Relaxed structures: F-43m CdTe(110) on P63/mmc LiO(10-12)

2 cells of CdTe(110) on 2 of LiO(10-12), with [001] along [1-210]; the film is strained by +0.5% and −5.0% in the plane and +2.9% along its normal. The learned potential PET-MAD placed the film on the substrate, for up to three pairs of terminations. DFT then relaxed up to 6 Å on each side of the interface, with the rest of the substrate held and the rest of the film rigid, and the same atoms of each slab alone.

The strained slab of F-43m CdTe(110) alone (20 Cd and 20 Te atoms), relaxed in r2SCAN+rVV10:
40
Lattice="6.2009 0 0 0 9.2752 0 0 0 35.84" pbc="T T F"
Te 1.466 4.271 7.009
Te 1.469 8.907 7.011
Cd 0.184 1.953 7.821
Cd 0.183 6.591 7.825
Cd 2.724 4.267 9.516
Cd 2.722 8.908 9.517
Te 4.33 1.949 9.67
Te 4.328 6.586 9.671
Cd 5.912 1.935 11.983
Te 1.295 4.254 11.982
Cd 5.912 6.573 11.983
Te 1.295 8.892 11.982
Te 4.395 1.935 14.357
Cd 2.812 4.254 14.358
Te 4.395 6.573 14.357
Cd 2.812 8.892 14.358
Cd 5.912 1.935 16.733
Te 1.295 4.254 16.732
Cd 5.912 6.573 16.733
Te 1.295 8.892 16.732
Te 4.395 1.935 19.107
Cd 2.812 4.254 19.108
Te 4.395 6.573 19.107
Cd 2.812 8.892 19.108
Cd 5.912 1.935 21.483
Te 1.295 4.254 21.482
Cd 5.912 6.573 21.483
Te 1.295 8.892 21.482
Te 4.395 1.935 23.857
Cd 2.812 4.254 23.858
Te 4.395 6.573 23.857
Cd 2.812 8.892 23.858
Te 1.231 4.268 26.168
Te 1.231 8.905 26.168
Cd 5.827 1.95 26.322
Cd 5.827 6.588 26.322
Cd 3.284 4.271 28.018
Cd 3.284 8.909 28.018
Te 4.57 1.951 28.831
Te 4.57 6.589 28.831

The interface (20 Cd, 64 Li, 64 O and 20 Te atoms), relaxed in r2SCAN+rVV10:
168
Lattice="6.2009 0 0 0 9.2752 0 0 0 56" pbc="T T F"
O 1.553 4.568 7.317
O 4.654 4.568 7.317
Li 3.04 2.397 7.528
Li 6.14 2.397 7.528
Li 0.001 5.441 7.533
Li 3.101 5.441 7.533
O 1.502 3.331 8.187
O 4.602 3.331 8.187
O 0.015 1.087 8.859
O 3.115 1.087 8.859
Li 1.549 4.983 9.239
Li 4.65 4.983 9.239
O 0.003 6.206 9.4
O 3.104 6.206 9.4
Li 1.539 7.777 9.605
Li 4.639 7.777 9.605
O 3.096 9.04 9.574
O 6.196 9.04 9.574
Li 0.006 2.962 9.726
Li 3.107 2.962 9.726
Li 1.559 0.962 9.829
Li 4.659 0.962 9.829
O 3.097 4.991 10.34
O 6.197 4.991 10.34
O 1.556 2.649 10.976
O 4.656 2.649 10.976
Li 3.1 6.637 11.35
Li 6.2 6.637 11.35
O 1.551 7.772 11.638
O 4.651 7.772 11.638
Li 3.097 9.22 11.677
Li 6.197 9.22 11.677
O 1.552 1.369 11.802
O 4.652 1.369 11.802
Li 1.546 4.575 11.778
Li 4.646 4.575 11.778
Li 0.002 2.489 12.13
Li 3.102 2.489 12.13
O 1.55 6.535 12.53
O 4.651 6.535 12.53
O 0 4.189 13.098
O 3.1 4.189 13.098
Li 1.55 8.199 13.544
Li 4.651 8.199 13.544
O 0 0.07 13.828
O 3.1 0.07 13.828
Li 1.55 1.502 13.908
Li 4.651 1.502 13.908
Li 0 6.14 13.908
Li 3.1 6.14 13.908
O 0 2.934 13.989
O 3.1 2.934 13.989
Li 1.55 4.08 14.273
Li 4.651 4.08 14.273
O 0 8.09 14.719
O 3.1 8.09 14.719
O 1.55 5.744 15.287
O 4.651 5.744 15.287
Li 0 0.479 15.733
Li 3.1 0.479 15.733
O 1.55 1.625 16.017
O 4.651 1.625 16.017
Li 0 3.057 16.098
Li 3.1 3.057 16.098
Li 1.55 7.694 16.098
Li 4.651 7.694 16.098
O 1.55 4.489 16.178
O 4.651 4.489 16.178
Li 0 5.635 16.463
Li 3.1 5.635 16.463
O 1.55 0.369 16.908
O 4.651 0.369 16.908
O 0 7.299 17.476
O 3.1 7.299 17.476
Li 1.55 2.033 17.922
Li 4.651 2.033 17.922
O 0 3.179 18.206
O 3.1 3.179 18.206
Li 1.55 4.611 18.287
Li 4.651 4.611 18.287
Li 0 9.249 18.287
Li 3.1 9.249 18.287
O 0 6.043 18.368
O 3.1 6.043 18.368
Li 1.55 7.189 18.652
Li 4.651 7.189 18.652
O 0 1.924 19.097
O 3.1 1.924 19.097
O 1.55 8.853 19.666
O 4.651 8.853 19.666
Li 3.11 3.58 20.106
Li 6.199 3.592 20.085
O 1.551 4.747 20.369
O 4.652 4.727 20.394
Li 3.098 6.19 20.438
Li 1.554 1.528 20.531
Li 6.199 6.192 20.451
O 1.546 7.594 20.53
O 4.648 7.588 20.52
Li 4.646 1.518 20.577
Li 3.1 8.757 20.834
Li 6.195 8.762 20.841
O 1.561 3.512 21.265
O 4.658 3.492 21.297
O 3.105 1.12 21.918
O 6.167 1.133 21.93
Li 1.565 5.223 22.224
Li 4.638 5.214 22.231
Li 0.068 3.1 22.548
O 3.099 6.339 22.615
O 6.196 6.337 22.582
Li 1.542 7.696 22.604
Li 4.642 7.708 22.57
Li 3.071 3.045 22.687
O 3.104 9.085 22.703
O 6.162 9.099 22.715
Li 1.543 0.85 23.156
Li 4.611 0.866 23.32
O 0.002 5.084 23.431
O 3.111 5.112 23.505
O 1.54 2.837 24.006
O 4.522 2.845 24.29
Li 1.527 4.734 24.495
Li 4.684 4.758 24.504
O 1.495 1.558 24.853
Li 6.2 2.454 24.953
O 4.577 1.617 25.186
Li 2.944 2.432 25.293
Te 0.644 8.62 26.843
Te 0.43 4.137 27.145
Cd 5.298 1.587 27.375
Cd 5.428 6.546 27.864
Cd 1.738 8.733 29.41
Te 3.49 1.676 29.509
Cd 1.904 3.978 29.53
Te 3.356 6.394 29.64
Cd 4.992 1.726 31.904
Te 0.375 4.045 31.903
Cd 4.992 6.364 31.904
Te 0.375 8.683 31.903
Te 3.475 1.726 34.278
Cd 1.892 4.045 34.279
Te 3.475 6.364 34.278
Cd 1.892 8.682 34.279
Cd 4.992 1.726 36.654
Te 0.375 4.045 36.653
Cd 4.992 6.364 36.654
Te 0.375 8.683 36.653
Te 3.475 1.726 39.028
Cd 1.892 4.045 39.028
Te 3.475 6.364 39.028
Cd 1.892 8.682 39.028
Cd 4.992 1.726 41.403
Te 0.375 4.045 41.403
Cd 4.992 6.364 41.403
Te 0.375 8.683 41.403
Te 3.475 1.726 43.777
Cd 1.892 4.045 43.778
Te 3.475 6.364 43.777
Cd 1.892 8.682 43.778
Te 0.311 4.059 46.088
Te 0.311 8.696 46.088
Cd 4.908 1.741 46.242
Cd 4.908 6.378 46.242
Cd 2.364 4.062 47.939
Cd 2.364 8.7 47.939
Te 3.65 1.742 48.751
Te 3.65 6.38 48.751
